Relaxed structures from a DFT study of a free-standing (100) film of 6 cation layers cut from polar orthorhombic (Pca21) ZrO2; polar axis c, 1×2 cell, bare, doped with 1 Al for Zr and 1 interstitial H per 51 Å² cell

They can include metastable forms, forms that only their symmetry keeps from distorting, and reference structures, such as a clean host or a free molecule. Many lattices were held, and may come from another functional. Learned potentials proposed many of the starting structures, and made any amorphous part.

A film (1 Al, 1 H, 48 O and 23 Zr atoms), relaxed in r2SCAN+rVV10:
73
Lattice="5.0622 0 0 0 10.1693 0 0 0 29.3" pbc="T T F"
O 2.64 2.504 6.997
O 2.632 7.596 7.017
O 0.139 0.085 7.137
O 0.14 5.172 7.146
Zr 1.433 3.785 7.93
Zr 1.42 8.874 7.945
Zr 3.9 1.294 8.064
Zr 3.901 6.38 8.073
O 5.037 2.784 8.84
O 5.025 7.875 8.852
O 2.595 5.06 8.976
O 2.591 10.151 8.994
O 2.578 2.533 9.608
O 2.56 7.627 9.632
O 5.017 0.296 9.847
O 5.012 5.387 9.865
Zr 3.875 3.802 10.547
Zr 3.85 8.913 10.56
Zr 1.428 1.298 10.793
Zr 1.42 6.383 10.803
O 0.386 2.95 11.513
O 0.282 7.97 11.546
O 2.798 5.126 11.708
O 2.77 0.028 11.758
O 2.822 2.578 12.214
O 2.716 7.663 12.238
O 0.371 0.422 12.527
O 0.434 5.514 12.629
Zr 1.513 3.829 13.223
Zr 1.4 8.908 13.248
Zr 3.88 6.443 13.407
Zr 3.883 1.314 13.473
O 5.023 2.963 14.237
O 4.828 8.138 14.156
O 2.818 4.986 14.341
O 2.52 0.012 14.428
O 2.562 2.56 14.871
O 2.464 7.564 14.94
O 4.898 0.371 15.136
O 0.029 5.686 15.344
H 4.598 6.284 15.942
Zr 3.826 8.97 15.949
Zr 1.367 1.347 15.97
Zr 3.763 3.925 16.002
Al 1.553 6.644 16.175
O 0.126 2.68 16.836
O 0.234 7.735 16.779
O 2.287 5.195 16.953
O 2.432 0.013 17.05
O 2.623 2.615 17.522
O 2.64 7.663 17.548
O 4.891 10.114 17.703
O 4.683 4.927 17.813
Zr 1.141 3.73 18.477
Zr 1.165 8.798 18.515
Zr 3.604 1.164 18.69
Zr 3.529 6.24 18.772
O 4.987 2.461 19.471
O 4.964 7.541 19.465
O 2.199 0.028 19.638
O 2.08 5.129 19.663
O 2.361 2.578 20.286
O 2.338 7.661 20.318
O 4.665 0.093 20.414
O 4.559 5.227 20.519
Zr 0.914 1.414 21.21
Zr 0.891 6.494 21.249
Zr 3.376 9.073 21.348
Zr 3.343 3.955 21.399
O 4.745 2.678 22.167
O 4.749 7.806 22.172
O 2.135 0.157 22.268
O 2.075 5.203 22.303

A film (1 Al, 1 H, 48 O and 23 Zr atoms), relaxed in r2SCAN+rVV10:
73
Lattice="5.0622 0 0 0 10.1693 0 0 0 29.4" pbc="T T F"
O 2.463 2.564 7.045
O 2.497 7.669 7.013
O 5.047 0.163 7.192
O 0.002 5.257 7.157
Zr 1.269 3.859 7.963
Zr 1.292 8.941 7.955
Zr 3.736 1.361 8.115
Zr 3.756 6.455 8.085
O 4.837 2.893 8.829
O 4.887 7.956 8.84
O 2.436 5.139 9.024
O 2.417 0.048 9.062
O 2.446 7.688 9.616
O 2.398 2.604 9.665
O 4.825 0.422 9.916
O 4.857 5.471 9.87
Zr 3.726 3.871 10.56
Zr 3.733 8.958 10.58
Zr 1.318 6.428 10.792
Zr 1.298 1.33 10.867
O 0.224 3.011 11.498
O 0.278 8.116 11.471
O 2.644 0.046 11.837
O 2.66 5.141 11.785
O 2.679 7.684 12.21
O 2.605 2.583 12.304
O 0.286 5.59 12.545
O 0.245 0.505 12.623
Zr 1.268 3.867 13.216
Zr 1.34 8.942 13.215
Zr 3.74 6.402 13.465
Zr 3.716 1.348 13.579
O 4.681 3.114 14.129
O 4.779 8.112 14.091
O 2.352 0.058 14.543
O 2.44 5.088 14.451
O 2.394 7.638 14.844
O 2.378 2.643 15.079
O 4.801 5.483 15.205
O 4.764 0.467 15.266
Al 3.657 4.002 15.57
Zr 3.782 8.866 15.868
H 0.717 3.457 16.007
Zr 1.399 6.247 16.105
Zr 1.378 1.167 16.211
O 0.057 3.113 16.636
O 0.3 7.986 16.721
O 2.738 4.835 16.995
O 2.647 10.018 17.167
O 2.67 7.463 17.522
O 2.312 2.262 17.813
O 0.189 0.276 17.864
O 0.386 5.527 17.861
Zr 1.268 8.748 18.506
Zr 1.223 3.787 18.595
Zr 3.741 6.178 18.719
Zr 3.647 1.09 18.856
O 4.787 2.719 19.4
O 4.801 7.826 19.426
O 2.544 4.849 19.71
O 2.355 9.956 19.778
O 2.426 7.388 20.273
O 5.016 5.095 20.414
O 2.492 2.276 20.521
O 4.814 0.112 20.569
Zr 3.746 8.701 21.246
Zr 3.815 3.64 21.269
Zr 1.334 6.123 21.398
Zr 1.305 0.983 21.479
O 5.061 7.479 22.145
O 0.061 2.458 22.2
O 2.592 4.902 22.329
O 2.476 9.819 22.387

A film (1 Al, 1 H, 48 O and 23 Zr atoms), relaxed in r2SCAN+rVV10:
73
Lattice="5.0622 0 0 0 10.1693 0 0 0 29.5" pbc="T T F"
O 2.71 1.704 7.014
O 2.72 6.785 7.01
O 0.178 4.39 7.238
O 0.236 9.535 7.193
Zr 1.441 2.934 7.926
Zr 1.487 8.071 7.9
Zr 3.962 0.529 8.128
Zr 3.944 5.619 8.14
O 2.632 4.215 8.825
O 2.736 9.269 8.809
O 0.09 7.093 8.981
O 5.02 2.099 9.066
O 2.481 1.735 9.633
O 2.632 6.849 9.666
O 4.939 9.841 9.936
O 4.83 4.771 10.058
Zr 3.607 3.165 10.54
Zr 3.741 8.304 10.637
Zr 1.19 5.996 10.795
Zr 1.119 0.868 10.941
O 2.334 4.46 11.51
O 2.455 9.584 11.499
O 0.389 7.655 11.59
O 0.017 2.468 11.855
O 2.557 2.078 12.29
H 4.299 4.963 12.256
O 2.912 7.15 12.419
O 0.223 10.163 12.68
O 5.053 5.29 12.774
Zr 1.509 8.526 13.213
Zr 1.464 3.577 13.274
Zr 3.988 1.23 13.579
Al 3.812 6.401 13.931
O 2.665 4.919 14.115
O 2.688 9.913 14.154
O 5.01 7.805 14.444
O 5.02 2.822 14.545
O 2.466 2.452 14.922
O 2.516 7.457 14.964
O 4.844 0.389 15.362
O 4.717 5.533 15.374
Zr 3.55 3.956 15.907
Zr 3.568 9.034 15.898
Zr 1.001 6.741 16.24
Zr 1.03 1.675 16.275
O 2.317 0.151 16.828
O 2.248 5.2 16.813
O 4.992 3.187 17.216
O 5.025 8.277 17.189
O 2.494 7.893 17.646
O 2.474 2.804 17.657
O 0.147 0.771 18.04
O 0.13 5.856 18.038
Zr 1.401 4.351 18.618
Zr 1.42 9.428 18.607
Zr 3.928 2.029 18.942
Zr 3.929 7.118 18.939
O 2.674 0.516 19.549
O 2.673 5.602 19.54
O 5.059 8.573 19.845
O 5.048 3.487 19.857
O 2.508 3.189 20.44
O 2.515 8.273 20.435
O 4.889 1.047 20.719
O 4.892 6.129 20.716
Zr 3.63 4.71 21.375
Zr 3.629 9.796 21.376
Zr 1.067 2.289 21.58
Zr 1.069 7.374 21.574
O 2.317 0.826 22.296
O 2.318 5.912 22.292
O 4.877 3.539 22.49
O 4.879 8.622 22.483
